Relaxed point defects in Fe5Ni2 (I4/mmm)

Each is one defect in a periodic cell, named by the atoms that it adds and removes. Nearby atoms may have rearranged, and its site needn't be the most stable one. Unless it was free, the lattice is the bulk crystal's, which may come from another functional.

One Fe vacancy (Fe59Ni24, net moment 178.5 μB), relaxed in r2SCAN:
83
Lattice="5.6875 8.5313 0 5.6875 -8.5313 0 -1.4219 4.2656 -9.9239" pbc="T T T"
Fe 4.264 -1.44 -9.899
Fe 1.413 1.434 -9.908
Fe 4.264 1.434 -9.909
Fe 7.122 7.092 -9.908
Fe 4.265 9.956 -9.917
Fe 5.609 -2.907 -8.452
Fe 2.832 0.006 -8.472
Fe 5.699 0.006 -8.479
Fe 5.705 2.844 -8.499
Fe -0.079 2.901 -8.455
Fe 2.826 2.852 -8.496
Fe 8.608 2.894 -8.457
Fe 2.826 5.687 -8.502
Fe 5.705 5.681 -8.499
Fe 2.833 8.52 -8.485
Fe 5.697 8.52 -8.479
Fe 8.611 5.615 -8.448
Fe 4.265 4.265 -7.056
Fe 7.059 -1.472 -7.01
Fe 4.265 -1.343 -6.986
Fe 4.265 1.435 -7.029
Fe 1.368 1.47 -7.008
Fe 7.161 1.467 -7.01
Fe 1.45 4.265 -7.021
Fe 7.081 4.26 -7.019
Fe 4.266 7.092 -7.031
Fe 7.161 7.056 -7.008
Fe 4.266 9.869 -6.99
Ni 3.015 -3.005 -5.814
Ni 5.518 -3.001 -5.813
Ni -0.172 3.003 -5.818
Ni 8.703 3 -5.816
Ni 8.467 -0.09 -5.682
Ni 2.774 0.088 -5.679
Ni 5.754 0.087 -5.679
Ni 2.873 2.855 -5.697
Ni 5.657 2.851 -5.697
Ni 2.873 5.673 -5.697
Ni 5.657 5.673 -5.698
Ni 5.754 8.438 -5.678
Ni 6.988 -1.552 -4.308
Ni 4.265 -1.435 -4.298
Ni 9.954 1.437 -4.299
Ni 1.295 1.557 -4.313
Ni 7.235 1.551 -4.31
Ni 1.341 4.267 -4.279
Ni 7.188 4.26 -4.281
Ni 7.234 6.972 -4.312
Ni 4.265 1.427 -4.225
Ni 4.267 4.261 -4.208
Ni 4.263 7.096 -4.226
Ni 4.268 -4.265 -4.143
Fe 2.808 0.02 -2.974
Fe 5.721 0.02 -2.967
Fe 8.499 -0.023 -2.972
Fe 5.722 8.507 -2.982
Fe 5.665 -5.685 -2.858
Fe 2.866 -2.845 -2.858
Fe 5.664 -2.839 -2.855
Fe 2.813 2.849 -2.925
Fe 5.717 2.845 -2.922
Fe 8.555 2.842 -2.858
Fe 2.816 5.677 -2.923
Fe 5.716 5.672 -2.927
Fe 1.428 -1.428 -1.456
Fe 1.417 1.423 -1.456
Fe 4.261 1.423 -1.46
Fe 9.951 1.393 -1.455
Fe 4.265 7.093 -1.471
Fe 4.264 -4.263 -1.382
Fe 7.105 -4.263 -1.419
Fe 4.26 -1.385 -1.444
Fe 7.109 -1.416 -1.444
Fe 7.12 1.413 -1.444
Fe 4.264 4.258 -1.442
Fe 7.118 4.259 -1.419
Fe 5.688 8.519 -0.086
Fe 8.541 -2.843 -0.002
Fe 2.816 0.007 0
Fe 5.688 0.007 -0.01
Fe 8.557 -0.012 0
Fe 2.834 2.837 -0.001
Fe 5.687 2.837 -0.001

One Ni vacancy (Fe60Ni23, net moment 180.4 μB), relaxed in r2SCAN:
83
Lattice="5.6875 8.5313 0 5.6875 -8.5313 0 -1.4219 4.2656 -9.9239" pbc="T T T"
Fe 1.421 1.424 -9.922
Fe 4.264 1.428 -9.919
Fe 7.113 7.107 -9.922
Fe 5.681 -2.842 -8.502
Fe 2.838 0.005 -8.478
Fe 5.689 0.005 -8.482
Fe -0.006 2.842 -8.502
Fe 5.695 2.849 -8.495
Fe 8.536 2.839 -8.504
Fe 2.834 2.853 -8.496
Fe 2.834 5.685 -8.496
Fe 5.697 5.682 -8.495
Fe 8.536 5.685 -8.503
Fe 2.838 8.526 -8.483
Fe 5.695 8.526 -8.482
Fe 4.264 -4.267 -7.078
Fe 7.076 -1.454 -7.005
Fe 4.263 -1.422 -6.994
Fe 4.264 1.426 -7.03
Fe 1.389 1.457 -7.003
Fe 7.14 1.453 -7.005
Fe 1.4 4.267 -7.007
Fe 4.265 4.267 -7.038
Fe 7.131 4.264 -7.007
Fe 4.266 7.107 -7.032
Fe 7.142 7.074 -7.003
Fe 4.266 9.95 -6.997
Ni 2.811 0.039 -5.695
Ni 5.717 0.038 -5.696
Ni 8.5 -0.038 -5.696
Ni 2.858 2.846 -5.702
Ni 5.672 2.845 -5.703
Ni 2.859 5.688 -5.703
Ni 5.673 5.685 -5.703
Ni 5.72 8.493 -5.696
Ni 2.921 -2.917 -5.635
Ni 5.608 -2.914 -5.636
Ni -0.079 2.915 -5.636
Ni 8.608 2.911 -5.637
Ni 7.068 -1.467 -4.235
Ni 4.263 -1.352 -4.243
Ni 4.265 1.424 -4.22
Ni 9.954 1.352 -4.244
Ni 1.379 1.469 -4.234
Ni 7.149 1.467 -4.234
Ni 1.465 4.269 -4.236
Ni 4.265 4.266 -4.217
Ni 7.065 4.264 -4.236
Ni 4.266 7.107 -4.221
Ni 7.151 7.063 -4.235
Fe 5.621 -5.626 -2.963
Fe 2.908 -2.901 -2.96
Fe 5.622 -2.898 -2.959
Fe 8.597 2.902 -2.961
Fe 2.824 0.017 -2.91
Fe 5.704 0.016 -2.908
Fe 8.514 -0.015 -2.91
Fe 2.84 2.844 -2.898
Fe 5.69 2.842 -2.897
Fe 2.841 5.689 -2.898
Fe 5.69 5.686 -2.899
Fe 5.706 8.515 -2.91
Fe 4.264 -1.425 -1.452
Fe 9.954 1.43 -1.456
Fe 4.265 -4.262 -1.406
Fe 7.09 -4.262 -1.444
Fe 1.438 -1.438 -1.449
Fe 7.092 -1.434 -1.445
Fe 1.403 1.439 -1.449
Fe 4.264 1.424 -1.435
Fe 7.127 1.435 -1.446
Fe 4.265 4.263 -1.43
Fe 7.128 4.263 -1.444
Fe 4.266 7.105 -1.438
Fe 5.685 -5.683 0
Fe 8.528 -2.847 -0.003
Fe 2.838 0.003 -0.016
Fe 5.689 0.003 -0.01
Fe 8.532 -0.002 -0.016
Fe 2.836 2.847 -0.003
Fe 5.692 2.844 -0.001
Fe 5.692 5.677 -0.006
Fe 5.689 8.529 -0.023
